Relaxed crystal structures

CaMgO2 (P4/mmm), relaxed in r2SCAN:
{"group": "P4/mmm", "cell": {"a": 3.952, "c": 3.167}, "sites": [["Ca", "1a", 0, 0, 0], ["Mg", "1d", 0.5, 0.5, 0.5], ["O", "2e", 0, 0.5, 0.5]]}

CaMgO2 (Pmn21), relaxed in r2SCAN:
{"group": "Pmn2_1", "cell": {"a": 3.372, "b": 63.055, "c": 4.782}, "sites": [["Ca", "2a", 0, 0.0135, 0], ["Ca", "2a", 0, 0.9596, 0], ["Ca", "2a", 0, 0.0674, 0], ["Ca", "2a", 0, 0.9057, 0], ["Ca", "2a", 0, 0.1213, 0], ["Ca", "2a", 0, 0.8518, 0], ["Ca", "2a", 0, 0.1752, 0], ["Ca", "2a", 0, 0.7978, 0.0001], ["Ca", "2a", 0, 0.2289, 0.0003], ["Ca", "2a", 0, 0.7434, 0.0042], ["O", "2a", 0, 0.0135, 0.5], ["O", "2a", 0, 0.9596, 0.5], ["O", "2a", 0, 0.0674, 0.5], ["O", "2a", 0, 0.9056, 0.5], ["O", "2a", 0, 0.1212, 0.5], ["O", "2a", 0, 0.8517, 0.5], ["O", "2a", 0, 0.175, 0.5], ["O", "2a", 0, 0.7975, 0.5], ["O", "2a", 0, 0.2283, 0.5], ["O", "2a", 0, 0.7419, 0.4952], ["Mg", "2a", 0, 0.2782, 0.0358], ["Mg", "2a", 0, 0.3091, 0.5336], ["Mg", "2a", 0, 0.6758, 0.5355], ["Mg", "2a", 0, 0.6449, 0.0351], ["Mg", "2a", 0, 0.3701, 0.0353], ["Mg", "2a", 0, 0.4009, 0.5353], ["Mg", "2a", 0, 0.584, 0.5353], ["Mg", "2a", 0, 0.5534, 0.0353], ["Mg", "2a", 0, 0.4618, 0.0353], ["Mg", "2a", 0, 0.4924, 0.5353], ["O", "2a", 0, 0.2791, 0.4548], ["O", "2a", 0, 0.3087, 0.9554], ["O", "2a", 0, 0.6755, 0.9552], ["O", "2a", 0, 0.645, 0.4554], ["O", "2a", 0, 0.3702, 0.4554], ["O", "2a", 0, 0.4008, 0.9554], ["O", "2a", 0, 0.584, 0.9553], ["O", "2a", 0, 0.5533, 0.4553], ["O", "2a", 0, 0.4618, 0.4553], ["O", "2a", 0, 0.4925, 0.9554]]}

CaMgO2 (P4/n), relaxed in r2SCAN:
{"group": "P4/n", "origin": 2, "cell": {"a": 6.618, "c": 21.94}, "sites": [["Ca", "2c", 0.25, 0.25, 0.1097], ["Ca", "2c", 0.25, 0.25, 0.889], ["Ca", "4d", 0, 0, 0], ["Ca", "4f", 0.25, 0.75, 0.1108], ["Ca", "8g", 0.0059, 0.5075, 0.2217], ["Mg", "2c", 0.25, 0.25, 0.3365], ["Mg", "2c", 0.25, 0.25, 0.5476], ["Mg", "8g", 0.0449, 0.8491, 0.5487], ["Mg", "8g", 0.0514, 0.8455, 0.3589], ["O", "2a", 0.25, 0.75, 0], ["O", "2c", 0.25, 0.25, 0.0007], ["O", "2c", 0.25, 0.25, 0.2357], ["O", "2c", 0.25, 0.25, 0.4535], ["O", "2c", 0.25, 0.25, 0.6417], ["O", "2c", 0.25, 0.25, 0.7838], ["O", "4f", 0.25, 0.75, 0.2165], ["O", "8g", 0.0017, 0.0027, 0.1113], ["O", "8g", 0.0489, 0.8567, 0.648], ["O", "8g", 0.0526, 0.8497, 0.4519]]}

CaMgO2 (P4/nmm), relaxed in r2SCAN:
{"group": "P4/nmm", "origin": 2, "cell": {"a": 3.246, "c": 89.286}, "sites": [["Ca", "2c", 0.25, 0.25, 0.0138], ["Ca", "2c", 0.25, 0.25, 0.9587], ["Ca", "2c", 0.25, 0.25, 0.0688], ["Ca", "2c", 0.25, 0.25, 0.9037], ["Ca", "2c", 0.25, 0.25, 0.1238], ["Ca", "2c", 0.25, 0.25, 0.8487], ["Ca", "2c", 0.25, 0.25, 0.1788], ["Ca", "2c", 0.25, 0.25, 0.7937], ["Ca", "2c", 0.25, 0.25, 0.2338], ["Ca", "2c", 0.25, 0.25, 0.7388], ["Mg", "2c", 0.25, 0.25, 0.2862], ["Mg", "2c", 0.25, 0.25, 0.6911], ["Mg", "2c", 0.25, 0.25, 0.3313], ["Mg", "2c", 0.25, 0.25, 0.6462], ["Mg", "2c", 0.25, 0.25, 0.3763], ["Mg", "2c", 0.25, 0.25, 0.6012], ["Mg", "2c", 0.25, 0.25, 0.4213], ["Mg", "2c", 0.25, 0.25, 0.5562], ["Mg", "2c", 0.25, 0.25, 0.4663], ["Mg", "2c", 0.25, 0.25, 0.5112], ["O", "2c", 0.25, 0.25, 0.9862], ["O", "2c", 0.25, 0.25, 0.0413], ["O", "2c", 0.25, 0.25, 0.9312], ["O", "2c", 0.25, 0.25, 0.0963], ["O", "2c", 0.25, 0.25, 0.8762], ["O", "2c", 0.25, 0.25, 0.1513], ["O", "2c", 0.25, 0.25, 0.8212], ["O", "2c", 0.25, 0.25, 0.2063], ["O", "2c", 0.25, 0.25, 0.7663], ["O", "2c", 0.25, 0.25, 0.2618], ["O", "2c", 0.25, 0.25, 0.7135], ["O", "2c", 0.25, 0.25, 0.3088], ["O", "2c", 0.25, 0.25, 0.6686], ["O", "2c", 0.25, 0.25, 0.3538], ["O", "2c", 0.25, 0.25, 0.6237], ["O", "2c", 0.25, 0.25, 0.3988], ["O", "2c", 0.25, 0.25, 0.5787], ["O", "2c", 0.25, 0.25, 0.4438], ["O", "2c", 0.25, 0.25, 0.5337], ["O", "2c", 0.25, 0.25, 0.4888]]}

CaMgO2 (Pmn21), relaxed in r2SCAN:
{"group": "Pmn2_1", "cell": {"a": 3.388, "b": 63.422, "c": 4.718}, "sites": [["Ca", "2a", 0, 0.0134, -0.0001], ["Ca", "2a", 0, 0.9597, -0.0001], ["Ca", "2a", 0, 0.0671, -0.0001], ["Ca", "2a", 0, 0.906, -0.0001], ["Ca", "2a", 0, 0.1209, 0], ["Ca", "2a", 0, 0.8523, 0], ["Ca", "2a", 0, 0.1746, 0], ["Ca", "2a", 0, 0.7985, 0], ["Ca", "2a", 0, 0.2282, -0.0001], ["Ca", "2a", 0, 0.7443, -0.0032], ["O", "2a", 0, 0.0134, 0.4999], ["O", "2a", 0, 0.9597, 0.4999], ["O", "2a", 0, 0.0671, 0.4999], ["O", "2a", 0, 0.906, 0.5], ["O", "2a", 0, 0.1208, 0.5], ["O", "2a", 0, 0.8522, 0.5], ["O", "2a", 0, 0.1744, 0.5], ["O", "2a", 0, 0.7981, 0.5001], ["O", "2a", 0, 0.2275, 0.5001], ["O", "2a", 0, 0.7428, 0.5037], ["Mg", "2a", 0, 0.2773, -0.0317], ["Mg", "2a", 0, 0.3082, 0.4697], ["Mg", "2a", 0, 0.6767, 0.4679], ["Mg", "2a", 0, 0.6459, -0.0318], ["Mg", "2a", 0, 0.3692, -0.0321], ["Mg", "2a", 0, 0.3999, 0.4691], ["Mg", "2a", 0, 0.585, 0.476], ["Mg", "2a", 0, 0.5538, 0.0397], ["Mg", "2a", 0, 0.4613, 0.0399], ["Mg", "2a", 0, 0.4925, 0.4782], ["O", "2a", 0, 0.2781, 0.5392], ["O", "2a", 0, 0.3078, 0.0391], ["O", "2a", 0, 0.6764, 0.0393], ["O", "2a", 0, 0.646, 0.5392], ["O", "2a", 0, 0.3692, 0.5392], ["O", "2a", 0, 0.3998, 0.0387], ["O", "2a", 0, 0.585, 0.0339], ["O", "2a", 0, 0.5539, 0.4862], ["O", "2a", 0, 0.4613, 0.486], ["O", "2a", 0, 0.4924, 0.0323]]}

CaMgO2 (Cmc21), relaxed in r2SCAN:
{"group": "Cmc2_1", "cell": {"a": 3.391, "b": 126.442, "c": 4.765}, "sites": [["Mg", "4a", 0, 0.0077, 0.5393], ["Mg", "4a", 0, 0.5152, 0.0393], ["Mg", "4a", 0, 0.5305, 0.5393], ["Mg", "4a", 0, 0.038, 0.0393], ["Mg", "4a", 0, 0.0532, 0.5393], ["Mg", "4a", 0, 0.5608, 0.0393], ["Mg", "4a", 0, 0.576, 0.5396], ["Mg", "4a", 0, 0.0837, 0.0395], ["Mg", "4a", 0, 0.0986, 0.54], ["Mg", "4a", 0, 0.6069, 0.0365], ["Ca", "4a", 0, 0.6233, 0.5108], ["Ca", "4a", 0, 0.1354, 0.0081], ["Ca", "4a", 0, 0.6494, 0.5077], ["Ca", "4a", 0, 0.1626, 0.0076], ["Ca", "4a", 0, 0.6762, 0.5077], ["Ca", "4a", 0, 0.1896, 0.0077], ["Ca", "4a", 0, 0.703, 0.5077], ["Ca", "4a", 0, 0.2164, 0.0077], ["Ca", "4a", 0, 0.7299, 0.5077], ["Ca", "4a", 0, 0.2433, 0.0077], ["O", "4a", 0, 0.0077, 0.9619], ["O", "4a", 0, 0.5151, 0.4619], ["O", "4a", 0, 0.5305, 0.9619], ["O", "4a", 0, 0.0379, 0.4619], ["O", "4a", 0, 0.0533, 0.9619], ["O", "4a", 0, 0.5607, 0.4619], ["O", "4a", 0, 0.5762, 0.962], ["O", "4a", 0, 0.0834, 0.4619], ["O", "4a", 0, 0.0991, 0.9625], ["O", "4a", 0, 0.606, 0.4643], ["O", "4a", 0, 0.6228, 1.0038], ["O", "4a", 0, 0.1358, 0.5072], ["O", "4a", 0, 0.6493, 0.0076], ["O", "4a", 0, 0.1627, 0.5076], ["O", "4a", 0, 0.6761, 0.0076], ["O", "4a", 0, 0.1896, 0.5076], ["O", "4a", 0, 0.703, 0.0076], ["O", "4a", 0, 0.2164, 0.5077], ["O", "4a", 0, 0.7299, 0.0077], ["O", "4a", 0, 0.2433, 0.5077]]}

CaMgO2 (P21/c), relaxed in r2SCAN:
{"group": "P2_1/c", "cell": {"a": 44.786, "b": 3.369, "c": 6.538, "beta": 89.88}, "sites": [["Ca", "4e", 0.0271, 0.25, 0.1246], ["Ca", "4e", 0.0812, 0.75, 0.3739], ["Ca", "4e", 0.1353, 0.2501, 0.1231], ["Ca", "4e", 0.1895, 0.7516, 0.3723], ["Ca", "4e", 0.2433, 0.2631, 0.1214], ["Mg", "4e", 0.2935, 0.8929, 0.3487], ["Mg", "4e", 0.3394, 0.4385, 0.1602], ["Mg", "4e", 0.3852, 0.9603, 0.3422], ["Mg", "4e", 0.4311, 0.4725, 0.1609], ["Mg", "4e", 0.477, -0.022, 0.3402], ["O", "4e", 0.0271, 0.75, 0.3746], ["O", "4e", 0.0812, 0.25, 0.1239], ["O", "4e", 0.1354, 0.7502, 0.3731], ["O", "4e", 0.1893, 0.2511, 0.1224], ["O", "4e", 0.2441, 0.7697, 0.3707], ["O", "4e", 0.2939, 0.3982, 0.1543], ["O", "4e", 0.3393, 0.9336, 0.3465], ["O", "4e", 0.3852, 0.4575, 0.1589], ["O", "4e", 0.4311, -0.0294, 0.343], ["O", "4e", 0.477, 0.4764, 0.1585]]}

CaMgO2 (P2/m), relaxed in r2SCAN:
{"group": "P2/m", "cell": {"a": 5.984, "b": 3.415, "c": 44.567, "beta": 87.64}, "sites": [["Ca", "1a", 0, 0, 0], ["Ca", "1e", 0.5, 0.5, 0], ["Ca", "2m", 0.6478, 0, 0.0617], ["Ca", "2n", 0.148, 0.5, 0.0617], ["Ca", "2m", 0.2967, 0, 0.1236], ["Ca", "2n", 0.7951, 0.5, 0.1232], ["Ca", "2m", 0.9432, 0, 0.1843], ["Ca", "2n", 0.4459, 0.5, 0.1859], ["Ca", "2m", 0.6199, 0, 0.2499], ["Ca", "2n", 0.0848, 0.5, 0.2441], ["Mg", "2m", 0.2395, 0, 0.2906], ["Mg", "2m", 0.8687, 0, 0.329], ["Mg", "2n", 0.3948, 0.5, 0.3361], ["Mg", "2m", 0.1966, 0, 0.382], ["Mg", "2n", 0.7087, 0.5, 0.3811], ["Mg", "2m", 0.8549, 0, 0.4289], ["Mg", "2n", 0.3568, 0.5, 0.429], ["Mg", "2m", 0.173, 0, 0.4763], ["Mg", "2n", 0.6732, 0.5, 0.4763], ["O", "2m", 0.324, 0, 0.0308], ["O", "2n", 0.8238, 0.5, 0.0309], ["O", "2m", 0.972, 0, 0.0925], ["O", "2n", 0.4717, 0.5, 0.0926], ["O", "2m", 0.6215, 0, 0.1542], ["O", "2n", 0.1181, 0.5, 0.1543], ["O", "2m", 0.2685, 0, 0.2154], ["O", "2n", 0.7647, 0.5, 0.2165], ["O", "2m", 0.9434, 0, 0.2758], ["O", "2n", 0.3859, 0.5, 0.2777], ["O", "2m", 0.2181, 0, 0.3332], ["O", "2n", 0.7156, 0.5, 0.3346], ["O", "2m", 0.8716, 0, 0.3816], ["O", "2n", 0.369, 0.5, 0.3813], ["O", "2m", 0.1879, 0, 0.4289], ["O", "2n", 0.687, 0.5, 0.4289], ["O", "2m", 0.8417, 0, 0.4763], ["O", "2n", 0.3415, 0.5, 0.4763]]}

CaMgO2 (Fd-3m), relaxed in r2SCAN:
{"group": "Fd-3m", "origin": 2, "cell": {"a": 9.026}, "sites": [["Ca", "16c", 0, 0, 0], ["Mg", "16d", 0.5, 0.5, 0.5], ["O", "32e", 0.2581, 0.2581, 0.2581]]}

CaMgO2 (Pmmn), relaxed in r2SCAN:
{"group": "Pmmn", "origin": 2, "cell": {"a": 3.416, "b": 4.59, "c": 64.043}, "sites": [["Ca", "2a", 0.25, 0.25, 0.0134], ["Ca", "2a", 0.25, 0.25, 0.9599], ["Ca", "2a", 0.25, 0.25, 0.0669], ["Ca", "2a", 0.25, 0.25, 0.9064], ["Ca", "2a", 0.25, 0.25, 0.1204], ["Ca", "2a", 0.25, 0.25, 0.8529], ["Ca", "2a", 0.25, 0.25, 0.1738], ["Ca", "2a", 0.25, 0.25, 0.7994], ["Ca", "2a", 0.25, 0.25, 0.2272], ["Ca", "2a", 0.25, 0.25, 0.7453], ["O", "2b", 0.25, 0.75, 0.0134], ["O", "2b", 0.25, 0.75, 0.9599], ["O", "2b", 0.25, 0.75, 0.0668], ["O", "2b", 0.25, 0.75, 0.9064], ["O", "2b", 0.25, 0.75, 0.1203], ["O", "2b", 0.25, 0.75, 0.8528], ["O", "2b", 0.25, 0.75, 0.1736], ["O", "2b", 0.25, 0.75, 0.799], ["O", "2b", 0.25, 0.75, 0.2265], ["O", "2b", 0.25, 0.75, 0.7437], ["Mg", "2a", 0.25, 0.25, 0.2763], ["Mg", "2b", 0.25, 0.75, 0.3072], ["Mg", "2b", 0.25, 0.75, 0.6773], ["Mg", "2a", 0.25, 0.25, 0.6464], ["Mg", "2a", 0.25, 0.25, 0.369], ["Mg", "2b", 0.25, 0.75, 0.3998], ["Mg", "2b", 0.25, 0.75, 0.5848], ["Mg", "2a", 0.25, 0.25, 0.554], ["Mg", "2a", 0.25, 0.25, 0.4615], ["Mg", "2b", 0.25, 0.75, 0.4923], ["O", "2b", 0.25, 0.75, 0.2769], ["O", "2a", 0.25, 0.25, 0.307], ["O", "2a", 0.25, 0.25, 0.6771], ["O", "2b", 0.25, 0.75, 0.6465], ["O", "2b", 0.25, 0.75, 0.369], ["O", "2a", 0.25, 0.25, 0.3998], ["O", "2a", 0.25, 0.25, 0.5848], ["O", "2b", 0.25, 0.75, 0.5539], ["O", "2b", 0.25, 0.75, 0.4615], ["O", "2a", 0.25, 0.25, 0.4923]]}

CaMgO2 (Cmc21), relaxed in r2SCAN:
{"group": "Cmc2_1", "cell": {"a": 3.368, "b": 63.299, "c": 4.777}, "sites": [["Ca", "4a", 0, 0.1286, 0], ["Ca", "4a", 0, 0.1828, 0.0041], ["Ca", "4a", 0, 0.2366, 0.0042], ["Ca", "4a", 0, 0.2903, 0.0042], ["Ca", "4a", 0, 0.3439, 0.0039], ["Mg", "4a", 0, 0.0304, 0.9693], ["Mg", "4a", 0, 0.0611, 0.4689], ["Mg", "4a", 0, 0.393, 0.9686], ["Mg", "4a", 0, 0.4238, 0.4707], ["Mg", "4a", 0, 0.4847, 0.9691], ["O", "4a", 0, 0.0305, 0.5484], ["O", "4a", 0, 0.0608, 0.0486], ["O", "4a", 0, 0.1271, 0.5089], ["O", "4a", 0, 0.1824, 0.5042], ["O", "4a", 0, 0.2364, 0.5042], ["O", "4a", 0, 0.2901, 0.5042], ["O", "4a", 0, 0.3432, 0.5042], ["O", "4a", 0, 0.3939, 0.549], ["O", "4a", 0, 0.4234, 0.0485], ["O", "4a", 0, 0.4848, 0.5485]]}

CaMgO2 (C2/m), relaxed in r2SCAN+rVV10:
{"group": "C2/m", "cell": {"a": 22.33, "b": 3.183, "c": 10.744, "beta": 105.52}, "sites": [["Ca", "4i", 0.1495, 0, 0.2775], ["Ca", "4i", 0.2145, 0, 0.597], ["Ca", "4i", 0.2833, 0, 0.9106], ["Ca", "4i", 0.4231, 0, 0.5262], ["Mg", "4i", 0.0383, 0, 0.6957], ["Mg", "4i", 0.0908, 0, 0.9728], ["Mg", "4i", 0.3462, 0, 0.2107], ["Mg", "4i", 0.4725, 0, 0.8546], ["O", "2a", 0, 0, 0], ["O", "2c", 0, 0, 0.5], ["O", "4i", 0.0503, 0, 0.2879], ["O", "4i", 0.1222, 0, 0.6518], ["O", "4i", 0.1793, 0, 0.9298], ["O", "4i", 0.2524, 0, 0.2437], ["O", "4i", 0.3196, 0, 0.5634], ["O", "4i", 0.3844, 0, 0.8902], ["O", "4i", 0.4378, 0, 0.1786]]}
